Relaxed structures: Ni3Sc on amorphous SiO2

The learned potential PET-MAD made the oxide and the electrode by melting and quenching. DFT then relaxed the atoms toward forces of 0.1 eV/Å.

A periodic stack of oxide and electrode (Ni63O68Sc21Si34), relaxed in r2SCAN:
186
Lattice="10.5 0 0 0 10.5 0 0 0 24.002" pbc="T T T"
O 9.247 2.452 0.23
Si 6.802 4.678 0.343
Si 4.022 5.75 0.602
O 5.538 9.469 0.606
O 8.069 9.711 0.662
O 3.182 4.362 0.812
Si 0.464 6.997 0.781
O 0.848 5.41 0.871
O 5.557 5.472 0.937
O 9.343 7.074 0.916
Si 4.23 10.425 0.89
O 1.081 2.707 1.285
O 3.025 9.438 1.273
O 8.021 4.773 1.401
Si 1.726 4.203 1.509
Si 10.073 2.132 1.57
O 3.542 6.827 1.683
O 9.88 0.548 2.003
Si 8.599 6.143 2.01
O 1.202 7.813 1.985
O 4.395 1.012 2.111
Si 2.788 8.148 2.204
Si 8.428 10.26 2.153
O 7.426 0.955 2.603
O 7.337 6.864 2.702
O 9.463 3.017 2.797
O 1.846 4.33 3.131
O 9.776 5.954 3.103
O 5.899 2.908 3.327
O 8.216 9.165 3.375
Si 4.627 1.828 3.491
O 3.412 8.527 3.641
Si 6.954 1.768 3.905
Si 7.406 7.842 3.978
O 3.266 2.36 4.159
Si 9.601 3.047 4.4
Si 2.025 3.398 4.448
O 5.631 0.954 4.582
O 5.904 7.938 4.583
O 0.622 2.548 4.721
Si 9.81 6.019 4.709
O 8.287 2.072 4.874
Si 4.236 7.983 4.96
O 9.329 4.485 5.084
O 8.492 7.057 5.065
O 0.735 6.418 5.313
O 3.493 6.556 5.279
O 2.277 4.337 5.73
Si 2.19 6.008 6.198
O 4.051 8.959 6.202
Ni 5.571 0.977 6.707
Sc 8.26 1.125 7.213
Sc 8.125 6.738 7.263
Ni 8.353 4.005 7.739
Ni 6.489 9.685 7.758
Ni 1.851 4.118 7.852
Sc 3.5 8.707 8.106
Ni 10.345 5.798 8.206
Ni 8.693 9.008 8.178
Ni 2.344 6.389 8.443
Sc 5.97 2.905 8.503
Sc 2.558 1.656 8.598
Ni 6.249 5.443 8.566
Ni 4.795 0.571 8.919
Ni 10.404 3.547 8.874
Ni 0.53 8.004 8.88
Ni 6.817 7.716 9.026
Ni 3.87 4.374 9.058
Ni 8.538 2.227 9.5
Ni 4.595 6.666 9.627
Ni 1.58 9.946 9.726
Ni 0.281 1.47 9.759
Sc 7.219 0.121 9.871
Ni 8.997 7.314 9.876
Ni 9.733 9.938 9.934
Sc 8.233 4.738 9.995
Ni 5.236 8.995 10.021
Ni 1.905 3.498 10.233
Ni 2.537 7.806 10.521
Ni 5.599 4.431 10.708
Sc 0.649 5.817 10.71
Ni 3.514 10.311 10.839
Ni 6.645 6.521 11.03
Ni 3.284 5.437 11.128
Ni 6.847 2.281 11.348
Sc 4.231 2.356 11.252
Ni 0.29 8.411 11.251
Ni 10.196 3.301 11.378
Ni 9.158 1.118 11.583
Ni 5.785 0.016 11.943
Sc 8.071 8.658 11.907
Sc 1.34 1.294 12.01
Ni 8.738 6.076 12.124
Sc 4.622 7.913 12.101
Ni 2.087 3.936 12.617
Ni 2.004 9.215 12.627
Ni 3.727 0.294 13.136
Sc 7.992 3.665 13.066
Sc 4.88 4.7 13.221
Ni 10.172 9.905 13.156
Ni 10.444 4.82 13.28
Ni 10.331 7.32 13.274
Ni 7.806 0.528 13.35
Sc 2.217 6.564 13.369
Ni 6.812 6.764 13.434
Ni 5.681 1.815 13.542
Ni 9.807 1.83 13.897
Ni 3.318 2.47 14.006
Ni 8.492 8.53 14.383
Sc 6.022 9.451 14.394
Ni 8.801 6.077 14.622
Ni 3.437 8.938 14.602
Ni 1.117 3.171 14.717
Ni 4.773 6.865 14.658
Ni 1.013 8.453 14.888
Sc 1.552 0.375 14.995
Ni 2.995 4.753 15.119
Ni 6.844 4.873 15.203
Ni 9.279 3.855 15.291
Ni 9.29 10.454 15.322
Ni 4.368 0.817 15.355
Ni 5.12 3.267 15.377
Ni 0.648 5.8 15.386
Sc 7.41 1.808 15.761
Ni 6.982 7.293 15.79
Ni 2.763 7.124 15.912
Ni 10.424 1.789 16.365
Sc 9.678 7.731 16.423
Ni 4.993 8.477 16.464
Ni 7.374 9.472 16.646
Sc 2.956 2.673 16.763
Ni 0.636 3.909 16.847
Sc 5.02 5.668 16.927
Ni 2.354 5.36 17.311
O 7.101 0.748 17.509
Si 6.519 8.281 18.37
O 9.323 1.51 18.519
O 2.294 1.562 18.517
O 6.15 6.621 18.642
Si 0.471 1.685 18.653
Si 7.796 1.26 18.875
O 4.641 2.223 19.004
O 1.849 5.321 19.202
O 7.167 2.721 19.256
O 7.888 8.288 19.53
O 0.405 3.123 19.596
O 5.686 9.105 19.638
Si 3.307 1.718 19.776
O 5.371 4.601 19.781
O 0.615 0.477 19.869
Si 5.738 3.032 19.886
Si 6.306 5.892 20.096
O 7.591 0.342 20.214
Si 1.569 3.989 20.242
O 7.787 5.365 20.493
Si 1.827 6.353 20.509
Si 7.07 9.332 20.517
O 2.776 2.998 20.639
O 3.285 6.96 20.625
O 0.762 7.54 20.648
O 3.689 0.518 20.76
O 5.723 6.814 21.294
Si 0.401 0.229 21.427
O 5.531 2.61 21.444
O 1.455 5.073 21.477
Si 4.277 7.286 21.847
O 9.899 9.474 21.787
Si 8.52 5.469 21.943
O 7.988 2.445 21.973
O 9.159 6.929 22.04
Si 10.395 7.937 21.981
O 10.497 1.655 22.114
O 4.086 8.847 22.214
O 7.021 9.096 22.169
O 1.736 10.184 22.176
Si 3.334 10.287 22.155
O 9.611 4.297 22.281
Si 6.545 2.278 22.646
Si 9.413 2.717 22.637
O 7.321 5.398 23.011
O 3.876 6.364 23.116
O 6.459 0.817 23.228
O 0.791 7.653 23.327
O 3.795 0.616 23.483
Si 6.809 9.818 23.624
O 6.324 3.2 23.952

A periodic stack of oxide and electrode (Ni63O68Sc21Si34), relaxed in r2SCAN:
186
Lattice="10.5 0 0 0 10.5 0 0 0 25.6668" pbc="T T T"
O 2.613 7.165 0.01
O 5.894 5.083 0.224
Si 3.777 8.158 0.559
Si 5.681 3.539 0.657
O 7.147 2.918 0.926
Si 6.294 6.477 0.949
O 7.672 9.861 0.922
O 9.795 3.583 0.987
Si 0.642 4.5 1.005
O 1.968 3.629 1.336
O 4.923 7.269 1.28
O 3.268 9.218 1.662
Si 8.525 2.94 1.778
O 4.626 3.479 1.896
O 3.065 1.325 1.968
O 8.87 1.405 2.147
O 0.416 5.679 2.093
Si 3.128 2.917 2.207
O 7.185 6.14 2.262
Si 8.191 10.443 2.327
Si 2.806 10.39 2.675
O 9.266 9.379 2.869
O 1.236 10.193 2.966
O 8.201 3.811 3.108
O 6.958 0.061 3.392
Si 7.81 5.328 3.523
Si 0.249 6.19 3.622
Si 0.133 9.291 3.723
O 2.847 3.258 3.761
O 0.62 7.751 3.759
O 9.185 6.006 4.057
O 3.58 10.382 4.097
O 5.201 7.613 4.387
O 1.334 5.356 4.496
O 6.619 5.293 4.64
Si 2.582 4.396 4.86
Si 6.938 0.293 5.003
O 3.95 5.282 5.075
Si 5.321 6.123 5.117
O 10.35 9.852 5.199
O 5.522 0.989 5.431
O 8.309 1.038 5.41
Si 4.01 0.337 5.595
Si 5.519 8.386 5.815
O 6.875 9.301 5.774
Si 9.764 0.592 6.085
O 0.391 1.753 6.123
O 2.249 3.677 6.268
O 2.939 1.181 6.405
O 4.293 9.343 6.352
O 5.604 6.917 6.584
Si 1.717 2.2 7.089
O 9.38 0.058 7.548
Sc 2.366 4.929 8.047
Sc 8.045 9.073 8.267
Ni 9.063 6.748 8.566
Ni 6.394 6.678 8.701
Sc 3.753 8.656 8.65
Ni 10.398 4.844 8.82
Ni 1.176 6.994 9.139
Ni 1.248 2.801 9.195
Sc 5.952 3.463 9.166
Sc 10.367 0.672 9.303
Ni 4.571 0.702 9.441
Ni 4.217 5.367 9.505
Ni 3.555 3.009 9.722
Ni 7.909 5.133 9.817
Ni 6.013 9.16 9.78
Ni 10.018 8.387 9.996
Ni 1.707 9.152 10.095
Ni 2.391 0.92 10.332
Ni 6.673 0.972 10.375
Ni 1.726 5.008 10.403
Ni 3.117 7.171 10.54
Ni 7.835 7.444 10.487
Ni 9.655 3.62 10.647
Ni 8.281 9.815 10.641
Ni 10.005 6.152 10.746
Ni 3.92 9.496 11.131
Ni 8.794 1.472 11.191
Ni 7.259 3.254 11.196
Sc 5.693 6.433 11.257
Ni 4.73 4.09 11.553
Ni 10.462 10.033 11.575
Ni 0.511 1.949 11.66
Sc 4.643 1.591 11.857
Ni 2.498 3.116 11.878
Ni 8.415 5.233 12.195
Sc 1.187 7.6 12.246
Ni 3.03 5.553 12.323
Ni 9.081 8.18 12.384
Sc 6.577 9.256 12.386
Sc 2.043 0.081 12.737
Sc 0.539 4.602 12.681
Ni 7.001 1.41 12.808
Ni 3.726 7.91 12.838
Ni 9.112 2.984 13.074
Sc 6.5 3.929 13.49
Ni 7.294 6.799 13.465
Sc 9.271 0.489 13.598
Ni 4.505 10.076 13.647
Ni 4.875 5.884 13.705
Ni 1.032 2.358 13.984
Ni 9.72 6.638 14.049
Ni 0.118 8.936 14.186
Sc 3.302 3.834 14.406
Ni 2.576 6.597 14.549
Ni 5.294 1.677 14.571
Ni 8.712 4.687 14.723
Ni 6.804 10.412 14.74
Ni 2.995 1.133 14.77
Ni 8.309 8.506 14.824
Ni 2.554 9.064 14.823
Sc 5.316 7.993 15.008
Ni 7.639 2.213 15.071
Ni 0.571 4.769 15.092
Ni 0.785 0.392 15.343
Ni 6.596 5.675 15.403
Ni 8.873 0.052 16.024
Ni 5.575 3.628 15.958
Sc 9.895 2.648 16.072
Ni 4.304 5.892 16.128
Sc 0.581 7.407 16.132
Ni 4.699 10.145 16.114
Ni 1.951 2.856 16.261
Ni 4.118 1.939 16.628
Ni 2.176 5.27 16.587
Ni 7.702 4.016 16.711
Ni 6.948 9.227 16.729
Sc 8.069 6.815 16.94
Sc 2.477 0.094 17.134
Ni 2.891 7.917 17.058
Sc 6.536 1.397 17.171
Ni 3.841 3.998 17.496
Ni 5.363 7.691 17.473
Ni 5.919 5.323 17.699
O 9.958 6.727 17.897
Sc 3.562 6.194 18.811
Si 1.625 8.478 18.817
O 1.361 1.919 19.213
O 0.531 4.58 19.207
Si 0.025 6.132 19.283
O 2.498 9.998 19.342
O 0.146 9.073 19.451
O 1.422 6.959 19.705
Si 0.553 3.155 19.934
O 9.546 2.643 20.044
Si 2.042 0.79 20.206
O 7.006 2.285 20.438
O 9.341 6.191 20.416
O 8.829 0.154 20.619
Si 8.511 1.707 20.829
Si 10.196 9.784 20.822
O 3.21 1.625 20.978
O 4.099 6.827 20.977
O 6.943 7.19 21.17
O 0.908 0.294 21.267
O 1.242 3.307 21.423
O 3.624 4.341 21.369
Si 8.173 6.148 21.523
O 7.479 4.696 21.69
Si 2.79 2.987 21.772
Si 5.481 7.338 21.81
Si 7.054 3.155 21.866
O 9.917 8.793 22.048
Si 3.796 5.703 22.219
O 8.351 2.262 22.384
O 5.143 8.801 22.376
O 5.731 2.991 22.746
O 5.208 6.142 22.933
O 8.811 6.631 22.946
O 3.179 2.721 23.321
O 2.629 5.842 23.303
Si 9.761 7.887 23.36
O 4.745 0.623 23.507
Si 4.678 2.21 23.697
O 0.718 7.427 23.848
Si 5.234 9.623 23.771
O 6.779 9.618 24.199
Si 1.733 6.408 24.544
O 9.155 8.72 24.612
O 4.344 8.942 24.929
O 4.982 2.635 25.202
O 0.914 5.193 25.234
Si 7.71 8.899 25.296
O 7.171 7.414 25.645

A periodic stack of oxide and electrode (Ni63O68Sc21Si34), relaxed in r2SCAN:
186
Lattice="10.5 0 0 0 10.5 0 0 0 27.0956" pbc="T T T"
O 4.447 2.111 0.219
Si 8.872 8.113 0.925
O 7.456 8.896 0.901
O 2.227 0.979 1.118
Si 6.028 9.563 1.234
O 9.05 6.563 1.499
Si 5.103 1.984 1.686
O 5.995 0.638 1.751
O 9.73 8.821 2.081
O 5.695 3.448 2.225
O 0.068 0.607 2.445
O 1.105 6.396 2.392
O 5.477 8.627 2.407
O 3.346 4.915 2.525
Si 1.591 1.132 2.614
Si 10.027 6.069 2.728
O 3.83 2.177 2.768
O 9.886 4.473 2.994
Si 4.294 3.733 3.082
O 1.207 2.614 3.215
Si 2.498 6.154 3.182
Si 9.727 9.971 3.195
O 3.456 7.434 3.314
O 8.236 0.054 3.574
O 2.316 0.167 3.717
Si 4.917 7.997 3.759
Si 10.39 3.25 3.945
O 9.656 6.744 4.178
O 9.076 2.385 4.346
O 5.821 6.76 4.397
O 10.385 9.471 4.578
O 4.411 3.979 4.666
O 2.114 5.801 4.715
Si 8.154 1.116 4.82
O 4.936 9.119 4.902
O 6.589 1.555 5.144
Si 2.503 0.261 5.336
O 0.517 3.777 5.364
O 3.747 1.343 5.476
Si 9.434 6.806 5.771
Si 1.395 5.003 5.892
O 1.073 0.635 6.031
Si 6.317 6.576 5.95
O 8.823 0.397 6.111
Si 5.248 1.433 6.07
O 7.914 6.235 6.054
Si 4.34 4.194 6.246
O 3.002 9.453 6.208
Si 10.194 9.946 6.19
O 9.588 8.227 6.543
O 5.438 5.335 6.626
O 0.244 6.016 6.557
Si 4.639 9.045 6.589
O 2.757 4.477 6.785
O 5.891 7.884 6.801
O 5.097 2.875 6.935
O 5.419 0.082 6.994
Ni 0.811 10.32 8.141
Sc 0.266 7.756 8.386
Ni 2.939 9.123 8.387
Ni 4.746 7.599 8.856
Sc 6.076 3.924 8.967
Sc 5.261 10.439 9.133
Ni 2.661 1.113 9.178
Sc 2.285 4.374 9.414
Ni 10.028 1.273 9.478
Ni 2.563 7.076 9.684
Ni 6.605 6.412 9.777
Ni 9.604 9.458 9.896
Ni 10.314 3.52 10.097
Ni 8.132 2.67 10.21
Ni 7.024 8.706 10.249
Ni 4.114 2.892 10.299
Ni 8.438 4.995 10.265
Ni 0.296 5.837 10.269
Ni 8.821 7.247 10.325
Ni 7.905 0.377 10.426
Ni 4.467 5.467 10.487
Ni 6.032 1.744 10.633
Sc 1.591 9.846 10.576
Ni 3.871 0.565 11.228
Ni 2.003 2.116 11.158
Sc 4.476 8.273 11.211
Ni 6.365 3.948 11.53
Ni 0.26 7.957 11.553
Sc 10.099 1.414 11.911
Ni 6.098 10.217 11.87
Ni 0.764 3.869 12.125
Ni 3.147 3.995 12.139
Ni 8.764 3.744 12.217
Sc 2.277 6.274 12.158
Sc 6.811 6.516 12.162
Ni 7.501 1.814 12.566
Sc 8.462 9.14 12.554
Sc 9.69 5.908 12.742
Ni 2.295 8.637 12.757
Sc 4.625 2.087 13.037
Ni 4.888 5.336 12.957
Ni 2.217 0.558 13.06
Ni 0.286 9.716 13.308
Ni 4.242 9.845 13.36
Ni 6.169 8.533 13.839
Ni 2.054 2.714 13.902
Ni 4.057 7.402 13.94
Ni 6.333 0.499 14.086
Ni 1.363 4.974 14.07
Ni 0.429 7.425 14.142
Ni 8.958 0.605 14.153
Sc 7.005 4.038 14.281
Sc 10.036 2.979 14.613
Ni 8.345 7.243 14.672
Ni 6.096 6.446 14.951
Ni 0.844 0.802 15.086
Sc 3.82 4.699 15.073
Sc 2.149 9.135 15.219
Ni 9.808 9.229 15.414
Ni 10.058 5.387 15.468
Ni 7.595 1.91 15.563
Ni 5.259 2.155 15.587
Ni 4.62 10.347 15.658
Ni 1.915 6.487 15.769
Ni 2.946 1.735 15.915
Sc 7.285 9.75 15.915
Ni 1.595 3.915 16.277
Ni 7.85 5.336 16.286
Ni 9.482 0.914 16.551
Sc 4.606 7.888 16.595
Ni 9.055 3.349 16.825
Ni 7.263 7.452 16.92
Ni 5.483 5.444 17.014
Sc 10.142 7.19 17.007
Ni 6.584 3.408 17.055
Ni 4.066 3.438 17.221
Ni 2.949 10.266 17.335
Ni 0.602 9.834 17.407
Ni 3.161 5.703 17.489
Ni 2.212 7.986 17.584
Sc 0.974 1.826 17.789
Ni 8.856 9.225 17.752
Sc 5.272 1.036 18.037
Ni 7.718 1.407 17.951
O 6.748 0.708 19.539
Si 10.447 9.91 19.528
O 0.23 1.048 20.01
O 6.321 8.713 20.21
O 8.87 9.656 20.152
Si 7.305 10.014 20.503
O 0.944 9.166 20.634
O 4.812 6.541 20.89
O 2.232 6.906 20.941
O 3.746 8.983 20.982
Si 5.151 8.125 21.157
Si 2.204 8.489 21.343
O 0.758 3.101 21.415
Si 0.31 1.554 21.556
O 2.975 4.496 21.558
Si 3.44 6.042 21.613
O 7.123 10.27 22.136
Si 1.631 4.068 22.374
O 9.493 1.281 22.525
O 1.262 0.718 22.635
O 5.677 8.229 22.696
O 0.741 5.355 22.842
O 2.068 8.544 22.976
O 3.588 6.441 23.193
Si 6.562 9.389 23.399
Si 10.489 0.644 23.711
O 2.028 3.287 23.736
Si 2.79 7.563 24.058
O 9.702 6.946 24.311
O 7.751 8.737 24.309
Si 0.437 5.886 24.362
O 10.136 9.703 24.354
O 5.57 10.178 24.441
O 0.159 1.772 24.876
O 1.69 6.751 24.934
Si 9.242 8.418 24.863
Si 1.109 3.09 25.064
O 3.719 8.396 25.071
O 0.282 4.503 25.252
Si 4.441 9.761 25.548
O 3.285 0.398 25.776
O 2.089 2.761 26.3
O 9.373 8.272 26.485
Si 2.978 1.546 26.89
O 5.134 9.497 26.99
